Relaxed structures: amorphous Al0.6Ho0.4O1.5 on GaN

The learned potential PET-MAD made the insulator by melting and quenching. DFT then relaxed each cell, the stacks only partly.

A periodic stack with two interfaces, and hydrogen caps where the channel is cut (Al29Ga120H18Ho19N120O81), relaxed in r2SCAN:
387
Lattice="9.5674 5.5237 0 -9.5674 5.5237 0 0 0 47.2011" pbc="T T T"
Ga -4.763 2.78 0.003
Ga -1.599 2.857 0.031
Ga -9.506 5.55 0.031
Ga 6.464 5.54 0.011
Ga -0.008 5.59 0.13
Ga 1.623 8.314 0.1
N -3.15 1.872 0.647
N 0.006 1.901 0.598
N 3.179 1.878 0.557
N -4.787 4.625 0.627
N 1.651 4.681 0.634
N -3.18 7.384 0.599
N -1.528 10.15 0.648
N 4.849 4.649 0.664
N -7.912 4.657 0.664
N -1.613 4.655 0.704
N 0.013 7.425 0.696
N 3.226 7.41 0.671
Ga -3.184 1.843 2.592
Ga 3.187 1.843 2.554
Ga -0.001 1.852 2.577
Ga -7.961 4.615 2.603
Ga -4.787 4.606 2.579
Ga -1.606 4.608 2.624
Ga 1.609 4.614 2.587
Ga 4.793 4.609 2.594
Ga -3.187 7.366 2.563
Ga -0.003 7.378 2.619
Ga 3.197 7.367 2.606
Ga -1.587 10.127 2.591
N 0 0 3.237
N -4.784 2.762 3.237
N -1.595 2.762 3.237
N 1.595 2.762 3.237
N 4.784 2.762 3.237
N -6.378 5.524 3.237
N -3.189 5.524 3.237
N 0 5.524 3.237
N 3.189 5.524 3.237
N 6.378 5.524 3.237
N -1.595 8.286 3.237
N 1.595 8.286 3.237
Ga 0 0 5.194
Ga -4.784 2.762 5.194
Ga -1.595 2.762 5.194
Ga 1.595 2.762 5.194
Ga 4.784 2.762 5.194
Ga -6.378 5.524 5.194
Ga -3.189 5.524 5.194
Ga 0 5.524 5.194
Ga 3.189 5.524 5.194
Ga 6.378 5.524 5.194
Ga -1.595 8.286 5.194
Ga 1.595 8.286 5.194
N -3.189 1.841 5.835
N 0 1.841 5.835
N 3.189 1.841 5.835
N -7.973 4.603 5.835
N -4.784 4.603 5.835
N -1.595 4.603 5.835
N 1.595 4.603 5.835
N 4.784 4.603 5.835
N 7.973 4.603 5.835
N -3.189 7.365 5.835
N 0 7.365 5.835
N 3.189 7.365 5.835
Ga -3.189 1.841 7.792
Ga 0 1.841 7.792
Ga 3.189 1.841 7.792
Ga -7.973 4.603 7.792
Ga -4.784 4.603 7.792
Ga -1.595 4.603 7.792
Ga 1.595 4.603 7.792
Ga 4.784 4.603 7.792
Ga 7.973 4.603 7.792
Ga -3.189 7.365 7.792
Ga 0 7.365 7.792
Ga 3.189 7.365 7.792
N 0 0 8.432
N -4.784 2.762 8.432
N -1.595 2.762 8.432
N 1.595 2.762 8.432
N 4.784 2.762 8.432
N -6.378 5.524 8.432
N -3.189 5.524 8.432
N 0 5.524 8.432
N 3.189 5.524 8.432
N 6.378 5.524 8.432
N -1.595 8.286 8.432
N 1.595 8.286 8.432
Ga 0 0 10.389
Ga -4.784 2.762 10.389
Ga -1.595 2.762 10.389
Ga 1.595 2.762 10.389
Ga 4.784 2.762 10.389
Ga -6.378 5.524 10.389
Ga -3.189 5.524 10.389
Ga 0 5.524 10.389
Ga 3.189 5.524 10.389
Ga 6.378 5.524 10.389
Ga -1.595 8.286 10.389
Ga 1.595 8.286 10.389
N -3.189 1.841 11.029
N 0 1.841 11.029
N 3.189 1.841 11.029
N -7.973 4.603 11.029
N -4.784 4.603 11.029
N -1.595 4.603 11.029
N 1.595 4.603 11.029
N 4.784 4.603 11.029
N 7.973 4.603 11.029
N -3.189 7.365 11.029
N 0 7.365 11.029
N 3.189 7.365 11.029
H -3.189 1.841 12.049
H 0 1.841 12.049
H 3.189 1.841 12.049
H -7.973 4.603 12.049
H -1.595 4.603 12.049
H 4.784 4.603 12.049
H -3.189 7.365 12.049
H 0 7.365 12.049
H 3.189 7.365 12.049
H -3.189 1.841 16.009
H 0 1.841 16.009
H 3.189 1.841 16.009
H -7.973 4.603 16.009
H -1.595 4.603 16.009
H 4.784 4.603 16.009
H -3.189 7.365 16.009
H 0 7.365 16.009
H 3.189 7.365 16.009
N -3.189 1.841 17.029
N 0 1.841 17.029
N 3.189 1.841 17.029
N -7.973 4.603 17.029
N -4.784 4.603 17.029
N -1.595 4.603 17.029
N 1.595 4.603 17.029
N 4.784 4.603 17.029
N 7.973 4.603 17.029
N -3.189 7.365 17.029
N 0 7.365 17.029
N 3.189 7.365 17.029
Ga 0 0 17.669
Ga -4.784 2.762 17.669
Ga -1.595 2.762 17.669
Ga 1.595 2.762 17.669
Ga 4.784 2.762 17.669
Ga -6.378 5.524 17.669
Ga -3.189 5.524 17.669
Ga 0 5.524 17.669
Ga 3.189 5.524 17.669
Ga 6.378 5.524 17.669
Ga -1.595 8.286 17.669
Ga 1.595 8.286 17.669
N 0 0 19.626
N -4.784 2.762 19.626
N -1.595 2.762 19.626
N 1.595 2.762 19.626
N 4.784 2.762 19.626
N -6.378 5.524 19.626
N -3.189 5.524 19.626
N 0 5.524 19.626
N 3.189 5.524 19.626
N 6.378 5.524 19.626
N -1.595 8.286 19.626
N 1.595 8.286 19.626
Ga -3.189 1.841 20.266
Ga 0 1.841 20.266
Ga 3.189 1.841 20.266
Ga -7.973 4.603 20.266
Ga -4.784 4.603 20.266
Ga -1.595 4.603 20.266
Ga 1.595 4.603 20.266
Ga 4.784 4.603 20.266
Ga 7.973 4.603 20.266
Ga -3.189 7.365 20.266
Ga 0 7.365 20.266
Ga 3.189 7.365 20.266
N -3.189 1.841 22.223
N 0 1.841 22.223
N 3.189 1.841 22.223
N -7.973 4.603 22.223
N -4.784 4.603 22.223
N -1.595 4.603 22.223
N 1.595 4.603 22.223
N 4.784 4.603 22.223
N 7.973 4.603 22.223
N -3.189 7.365 22.223
N 0 7.365 22.223
N 3.189 7.365 22.223
Ga 0 0 22.863
Ga -4.784 2.762 22.863
Ga -1.595 2.762 22.863
Ga 1.595 2.762 22.863
Ga 4.784 2.762 22.863
Ga -6.378 5.524 22.863
Ga -3.189 5.524 22.863
Ga 0 5.524 22.863
Ga 3.189 5.524 22.863
Ga 6.378 5.524 22.863
Ga -1.595 8.286 22.863
Ga 1.595 8.286 22.863
N 0 0 24.82
N -4.784 2.762 24.82
N -1.595 2.762 24.82
N 1.595 2.762 24.82
N 4.784 2.762 24.82
N -6.378 5.524 24.82
N -3.189 5.524 24.82
N 0 5.524 24.82
N 3.189 5.524 24.82
N 6.378 5.524 24.82
N -1.595 8.286 24.82
N 1.595 8.286 24.82
Ga -7.965 4.599 25.42
Ga -4.788 4.604 25.436
Ga 6.372 7.357 25.431
Ga -1.606 10.114 25.436
Ga 0.01 1.846 25.46
Ga 3.187 1.842 25.469
Ga -1.583 4.61 25.472
Ga 1.584 4.606 25.527
Ga 4.766 4.601 25.509
Ga -0.015 7.346 25.492
Ga -3.194 7.364 25.482
Ga 3.183 7.351 25.465
N 1.587 10.083 27.335
N 0.003 1.814 27.44
N -4.807 4.572 27.351
N -1.585 4.575 27.42
N -6.396 7.343 27.399
N 3.15 7.315 27.417
N 6.342 7.317 27.36
N -1.638 10.067 27.361
N 1.544 4.579 27.506
N 4.722 4.579 27.504
N -3.217 7.324 27.457
N -0.058 7.289 27.463
Ga -1.627 2.728 27.943
Ga 0 10.977 27.897
Ga -6.398 5.465 28.028
Ga -3.226 5.458 28.02
Ga 6.347 5.484 28.023
Ga 1.553 8.25 27.967
Ga 4.74 8.258 27.954
Ga 1.608 2.729 28.115
Ga -4.819 8.234 28.104
Ga -1.637 8.243 28.086
Ga 3.119 5.512 28.222
Ga -0.043 5.471 28.263
O -0.217 10.806 29.729
O -1.882 2.46 29.796
O -4.799 2.789 29.795
O -3.104 5.066 29.804
O -6.435 5.573 29.812
O 1.386 8.388 29.784
O 6.598 5.409 29.88
O 1.899 2.729 29.985
O 2.819 5.693 30.039
O -4.843 8.078 29.973
O -1.581 8.293 30.009
O -0.138 5.305 30.189
Al -3.305 3.408 30.449
Al 8.042 6.338 30.367
Al -6.333 7.137 30.492
Al -0.018 9.161 30.458
Ho 3.08 7.748 31.104
Ho 6.243 3.731 31.232
Ho 1.533 4.471 31.311
Ho -1.934 5.775 31.492
O -1.098 0.752 31.975
O -3.014 3.846 32.089
O 0.099 9.029 32.141
O 4.831 6.922 32.171
O -6.384 6.966 32.25
O 4.235 4.039 32.362
O -3.565 7.293 32.581
O 2.294 6.079 32.868
O 2.978 8.958 32.954
Al 4.03 5.647 33.056
Al -5.206 7.97 33.052
Al -0.796 1.717 33.34
O 0.001 3.277 33.272
O 7.141 4.342 33.281
Al -0.62 9.887 33.433
Ho -4.14 2.806 33.748
O -1.59 5.724 33.658
Ho -6.386 5.376 33.861
Al -3.128 6.392 34.125
O 0.089 0.367 34.172
O -2.323 1.556 34.298
O -4.297 5.057 34.384
Al 6.521 5.436 34.538
Ho 1.802 7.617 34.516
O 4.824 5.785 34.579
O -5.389 7.552 34.688
O -0.189 8.779 34.797
Ho -0.69 4.309 35.085
O 3.703 8.407 35.433
O -2.846 7.495 35.522
O -7.397 5.695 35.736
O 0.675 5.965 35.789
Al 0.516 0.686 35.872
O 7.208 4.826 36.027
Al -1.556 8.734 35.966
O -2.564 3.461 36.155
Al -4.503 7.575 36.203
O 0.006 2.376 36.286
Ho -4.549 3.868 36.818
O -4.973 6.062 37.056
Ho -2.017 1.494 37.19
O 4.763 3.279 37.347
Al -6.699 5.798 37.319
O -0.119 10.927 37.279
Al 0.189 6.515 37.401
O -0.801 7.997 37.379
O 2.317 1.698 38.103
O -6.855 4.235 38.093
O -0.625 5.119 38.159
O 5.455 7.686 38.244
Ho 0.665 3.182 38.337
O 1.536 7.122 38.357
Al 3.73 2.658 38.543
Ho 0.506 9.318 38.562
Ho 3.5 6.353 38.89
O -0.936 2.004 39.016
O 2.646 4.035 39.117
Al -6.447 4.085 39.838
O -4.843 4.682 39.839
Al -1.371 5.115 39.789
Al -4.075 2.894 39.972
O -5.276 7.757 40.179
O 3.681 7.985 40.229
O -2.596 3.951 40.334
O -2.1 6.652 40.319
O -7.826 4.843 40.499
O -0.435 9.082 40.546
O 0.014 4.246 40.574
O 4.252 5.199 40.621
Al 3.439 3.682 40.73
O 6.22 6.941 40.809
Ho -1.382 2.221 41.114
Al -1.77 8.2 41.181
Ho -4.044 6.045 41.268
O 6.581 3.899 41.607
Al 5.679 5.436 41.584
Al 0.47 10.151 41.679
O 2.407 3.505 42.097
Al 0.787 4.166 42.127
O -0.553 0.453 42.195
O -1.548 7.573 42.796
O -0.353 3.146 43.07
O -4.172 4.555 43.078
O -4.619 7.162 43.149
O 1.06 9.435 43.169
O 5.048 5.186 43.261
O 0.945 5.323 43.416
O -3.042 1.967 43.484
Ho -3.14 8.733 43.895
Ho -1.1 1.201 44.186
Ho 3.201 4.024 44.184
Al -4.795 5.783 44.239
Ho 0.102 7.372 44.169
Al -3.339 3.549 44.375
Al -0.015 4.159 44.626
Al 5.29 6.463 44.557
Al 1.642 10.041 44.71
O -6.363 5.39 45.138
O -1.554 3.18 45.333
O 1.405 3.261 45.322
O -1.541 8.325 45.343
O 4.71 2.951 45.359
O -3.485 5.25 45.354
O -9.188 5.592 45.391
O 6.704 5.629 45.36
O 3.71 5.756 45.384
O 5.059 8.118 45.376
O -0.296 5.648 45.537
O 1.571 8.464 45.487
Ga 1.588 2.85 47.15
Ga -6.343 5.55 47.138
Ga 4.807 2.828 47.179
Ga -3.181 5.541 47.165
Ga 3.283 5.605 47.189
Ga -1.565 8.315 47.162

A periodic stack with two interfaces, and hydrogen caps where the channel is cut (Al29Ga120H18Ho19N120O81), relaxed in r2SCAN:
387
Lattice="9.5674 5.5237 0 -9.5674 5.5237 0 0 0 47.2947" pbc="T T T"
Ga 1.57 2.747 0.033
Ga -4.745 2.764 0.045
Ga -6.354 5.493 0.022
Ga 1.669 8.278 0.027
Ga -1.585 2.752 0.147
Ga 0.042 5.522 0.058
N 0.013 1.791 0.624
N -4.725 4.611 0.641
N 1.645 4.59 0.643
N 4.822 4.557 0.621
N -6.396 7.341 0.631
N 3.247 7.309 0.597
N -3.153 7.388 0.58
N -1.573 10.116 0.593
N -7.936 4.596 0.655
N -1.593 4.618 0.663
N 0.068 7.361 0.653
N 6.386 7.357 0.684
Ga 0.008 1.823 2.591
Ga -7.973 4.607 2.588
Ga -4.771 4.608 2.591
Ga -1.602 4.613 2.606
Ga 1.606 4.606 2.59
Ga 4.788 4.597 2.575
Ga -6.381 7.361 2.594
Ga -3.181 7.372 2.56
Ga 0.008 7.369 2.595
Ga 3.194 7.351 2.577
Ga 6.374 7.361 2.621
Ga -1.589 10.125 2.554
N 0 0 3.237
N -4.784 2.762 3.237
N -1.595 2.762 3.237
N 1.595 2.762 3.237
N 4.784 2.762 3.237
N -6.378 5.524 3.237
N -3.189 5.524 3.237
N 0 5.524 3.237
N 3.189 5.524 3.237
N 6.378 5.524 3.237
N -1.595 8.286 3.237
N 1.595 8.286 3.237
Ga 0 0 5.194
Ga -4.784 2.762 5.194
Ga -1.595 2.762 5.194
Ga 1.595 2.762 5.194
Ga 4.784 2.762 5.194
Ga -6.378 5.524 5.194
Ga -3.189 5.524 5.194
Ga 0 5.524 5.194
Ga 3.189 5.524 5.194
Ga 6.378 5.524 5.194
Ga -1.595 8.286 5.194
Ga 1.595 8.286 5.194
N -3.189 1.841 5.835
N 0 1.841 5.835
N 3.189 1.841 5.835
N -7.973 4.603 5.835
N -4.784 4.603 5.835
N -1.595 4.603 5.835
N 1.595 4.603 5.835
N 4.784 4.603 5.835
N 7.973 4.603 5.835
N -3.189 7.365 5.835
N 0 7.365 5.835
N 3.189 7.365 5.835
Ga -3.189 1.841 7.791
Ga 0 1.841 7.791
Ga 3.189 1.841 7.791
Ga -7.973 4.603 7.791
Ga -4.784 4.603 7.791
Ga -1.595 4.603 7.791
Ga 1.595 4.603 7.791
Ga 4.784 4.603 7.791
Ga 7.973 4.603 7.791
Ga -3.189 7.365 7.791
Ga 0 7.365 7.791
Ga 3.189 7.365 7.791
N 0 0 8.432
N -4.784 2.762 8.432
N -1.595 2.762 8.432
N 1.595 2.762 8.432
N 4.784 2.762 8.432
N -6.378 5.524 8.432
N -3.189 5.524 8.432
N 0 5.524 8.432
N 3.189 5.524 8.432
N 6.378 5.524 8.432
N -1.595 8.286 8.432
N 1.595 8.286 8.432
Ga 0 0 10.389
Ga -4.784 2.762 10.389
Ga -1.595 2.762 10.389
Ga 1.595 2.762 10.389
Ga 4.784 2.762 10.389
Ga -6.378 5.524 10.389
Ga -3.189 5.524 10.389
Ga 0 5.524 10.389
Ga 3.189 5.524 10.389
Ga 6.378 5.524 10.389
Ga -1.595 8.286 10.389
Ga 1.595 8.286 10.389
N -3.189 1.841 11.029
N 0 1.841 11.029
N 3.189 1.841 11.029
N -7.973 4.603 11.029
N -4.784 4.603 11.029
N -1.595 4.603 11.029
N 1.595 4.603 11.029
N 4.784 4.603 11.029
N 7.973 4.603 11.029
N -3.189 7.365 11.029
N 0 7.365 11.029
N 3.189 7.365 11.029
H -3.189 1.841 12.049
H 0 1.841 12.049
H 3.189 1.841 12.049
H -7.973 4.603 12.049
H -1.595 4.603 12.049
H 4.784 4.603 12.049
H -3.189 7.365 12.049
H 0 7.365 12.049
H 3.189 7.365 12.049
H -3.189 1.841 16.009
H 0 1.841 16.009
H 3.189 1.841 16.009
H -7.973 4.603 16.009
H -1.595 4.603 16.009
H 4.784 4.603 16.009
H -3.189 7.365 16.009
H 0 7.365 16.009
H 3.189 7.365 16.009
N -3.189 1.841 17.029
N 0 1.841 17.029
N 3.189 1.841 17.029
N -7.973 4.603 17.029
N -4.784 4.603 17.029
N -1.595 4.603 17.029
N 1.595 4.603 17.029
N 4.784 4.603 17.029
N 7.973 4.603 17.029
N -3.189 7.365 17.029
N 0 7.365 17.029
N 3.189 7.365 17.029
Ga 0 0 17.669
Ga -4.784 2.762 17.669
Ga -1.595 2.762 17.669
Ga 1.595 2.762 17.669
Ga 4.784 2.762 17.669
Ga -6.378 5.524 17.669
Ga -3.189 5.524 17.669
Ga 0 5.524 17.669
Ga 3.189 5.524 17.669
Ga 6.378 5.524 17.669
Ga -1.595 8.286 17.669
Ga 1.595 8.286 17.669
N 0 0 19.626
N -4.784 2.762 19.626
N -1.595 2.762 19.626
N 1.595 2.762 19.626
N 4.784 2.762 19.626
N -6.378 5.524 19.626
N -3.189 5.524 19.626
N 0 5.524 19.626
N 3.189 5.524 19.626
N 6.378 5.524 19.626
N -1.595 8.286 19.626
N 1.595 8.286 19.626
Ga -3.189 1.841 20.266
Ga 0 1.841 20.266
Ga 3.189 1.841 20.266
Ga -7.973 4.603 20.266
Ga -4.784 4.603 20.266
Ga -1.595 4.603 20.266
Ga 1.595 4.603 20.266
Ga 4.784 4.603 20.266
Ga 7.973 4.603 20.266
Ga -3.189 7.365 20.266
Ga 0 7.365 20.266
Ga 3.189 7.365 20.266
N -3.189 1.841 22.223
N 0 1.841 22.223
N 3.189 1.841 22.223
N -7.973 4.603 22.223
N -4.784 4.603 22.223
N -1.595 4.603 22.223
N 1.595 4.603 22.223
N 4.784 4.603 22.223
N 7.973 4.603 22.223
N -3.189 7.365 22.223
N 0 7.365 22.223
N 3.189 7.365 22.223
Ga 0 0 22.863
Ga -4.784 2.762 22.863
Ga -1.595 2.762 22.863
Ga 1.595 2.762 22.863
Ga 4.784 2.762 22.863
Ga -6.378 5.524 22.863
Ga -3.189 5.524 22.863
Ga 0 5.524 22.863
Ga 3.189 5.524 22.863
Ga 6.378 5.524 22.863
Ga -1.595 8.286 22.863
Ga 1.595 8.286 22.863
N 0 0 24.82
N -4.784 2.762 24.82
N -1.595 2.762 24.82
N 1.595 2.762 24.82
N 4.784 2.762 24.82
N -6.378 5.524 24.82
N -3.189 5.524 24.82
N 0 5.524 24.82
N 3.189 5.524 24.82
N 6.378 5.524 24.82
N -1.595 8.286 24.82
N 1.595 8.286 24.82
Ga 3.192 1.858 25.444
Ga -4.788 4.603 25.417
Ga -3.193 7.369 25.433
Ga -0.004 1.851 25.472
Ga -1.591 4.606 25.493
Ga 1.595 4.609 25.491
Ga 4.79 4.616 25.501
Ga 7.964 4.605 25.499
Ga -0.001 7.363 25.496
Ga 3.177 7.363 25.466
Ga 6.382 7.36 25.502
Ga 1.576 10.115 25.462
N -4.844 4.611 27.347
N -3.224 7.368 27.339
N -0.034 1.887 27.416
N 3.18 1.885 27.377
N 3.148 7.377 27.406
N 1.525 10.12 27.422
N -3.206 1.86 27.487
N -1.629 4.638 27.475
N 1.59 4.626 27.453
N 7.944 4.611 27.478
N 4.797 4.655 27.463
N -0.02 7.372 27.45
Ga -6.443 5.563 27.895
Ga 1.587 2.785 28.049
Ga -3.268 5.553 27.958
Ga -1.654 8.263 28.048
Ga 4.737 8.306 27.978
Ga -0.042 0.04 28.051
Ga -1.613 2.813 28.134
Ga 4.785 2.788 28.06
Ga 3.189 5.544 28.094
Ga 1.56 8.282 28.128
Ga -0.009 5.542 28.162
Ga 6.378 5.541 28.23
O -5.227 3.053 29.814
O -6.614 5.562 29.76
O -3.782 5.603 29.784
O -1.812 7.906 29.836
O -4.466 8.346 29.829
O 0.004 0.398 29.913
O 1.712 2.63 29.894
O -1.629 2.786 30.012
O 0.08 5.428 29.983
O 3.292 5.731 29.954
O 1.618 8.048 29.998
O 6.666 5.666 30.095
Al -5.19 4.735 30.416
Al 1.619 0.97 30.535
Al -3.25 7.156 30.631
Al 3.187 7.4 30.56
Al -1.511 1.091 30.703
Ho 1.498 4.371 31.284
Ho -0.239 7.385 31.262
Al -1.805 4.162 31.372
Ho 5.195 4.32 31.563
O -2.06 5.938 31.716
O -3.178 3.403 32.106
O -5.422 4.735 32.144
O -3.867 7.799 32.148
O -0.331 3.632 32.219
O -7.754 6.425 32.208
O 3.806 7.416 32.258
O -1.089 0.921 32.443
O 3.286 4.684 32.529
O 1.242 6.438 32.56
O -0.553 8.968 32.796
Al -4.701 3.213 32.859
Al -6.734 5.455 33.194
O 6.387 4.841 33.289
Al 2.862 6.213 33.276
Al -0.479 2.328 33.425
Al 8.156 4.893 33.394
Ho -3.64 6.287 33.626
O 2.249 9.628 34.082
O -5.701 6.356 34.295
Ho 0.749 8.146 34.439
O 0.906 2.602 34.46
O -1.626 2.847 34.64
O -4.581 3.502 34.57
O 2.631 6.756 34.912
O -2.803 7.779 34.939
O 8.368 5.07 35.144
O 3.975 4.009 35.315
Al -3.049 3.473 35.396
Ho 6.08 4.301 35.417
Ho 2.731 2.29 35.502
O -2.493 5.197 35.461
Ho -0.196 4.274 35.707
O -0.152 6.536 35.808
Al -1.896 6.784 36.04
Ho -6.366 4.109 36.215
O 0.902 9.096 36.371
Ho 3.102 5.499 36.654
O -7.368 6.038 36.807
O -3.199 2.728 36.937
O 1.63 3.746 36.869
O 5.182 5.696 36.983
Ho 0.02 10.968 37.024
O -1.876 7.683 37.537
O -4.863 4.989 37.559
O -1.006 4.244 37.695
Al 6.09 6.827 37.912
Ho 0.496 7.779 38.022
O -4.841 7.928 38.148
O 2.765 8.445 38.103
O 7.582 5.952 38.243
O 1.82 5.892 38.493
Ho -3.123 4.228 38.579
Ho -6.123 6.35 38.706
Al -3.189 7.861 38.677
Ho 0.72 3.735 38.824
O -0.13 9.706 38.887
O 1.14 1.519 39.172
O 5.336 7.764 39.283
Al 7.953 4.855 39.597
Al 3.715 8.48 39.571
O -2.991 6.363 39.667
O -2.828 9.104 39.925
Al 1.698 6.116 40.238
O -0.019 6.491 40.208
O -5.49 4.566 40.302
O -1.625 4.07 40.422
Al 0.669 0.754 40.705
O 1.991 4.44 40.695
Al -1.57 5.841 40.651
O 2.488 7.659 40.816
O 8.492 6.001 40.869
O -6.128 7.213 41.01
O -7.861 5.014 41.423
Ho -3.837 7.757 41.604
Al 2.334 3.003 41.66
O 0.771 2.165 41.83
Al -6.058 5.411 41.786
Ho -1.479 2.52 41.895
Al 1.777 8.843 42.042
O -2.145 6.519 42.155
O -6.346 3.819 43.014
O -4.938 6.169 42.997
O 6.128 3.6 43.109
O 3.178 3.659 43.074
O 0.488 8.388 43.132
O 6.399 7.188 43.175
O -0.854 4.092 43.333
Ho 5.177 5.243 43.68
Ho -1.331 6.375 44.067
Al -6.151 3.662 44.731
Al -4.788 6.37 44.697
Al 0.302 9.088 44.727
Al 2.971 3.477 44.766
Al -3.108 2.037 44.858
Al -0.208 3.644 44.853
O -4.667 2.838 45.415
O 1.385 2.938 45.405
O 3.437 5.059 45.388
O -3.191 5.91 45.353
O -5.256 7.958 45.432
O -1.031 8.124 45.441
O 0.153 10.693 45.377
O -5.999 5.29 45.47
O 6.247 5.911 45.501
O 1.924 8.512 45.473
O -1.619 2.741 45.562
O -0.098 5.255 45.558
Ga 0.033 10.998 47.149
Ga -3.144 5.548 47.214
Ga 3.251 5.465 47.191
Ga -1.514 8.281 47.221
Ga 6.398 5.514 47.284
Ga -4.792 8.251 47.278
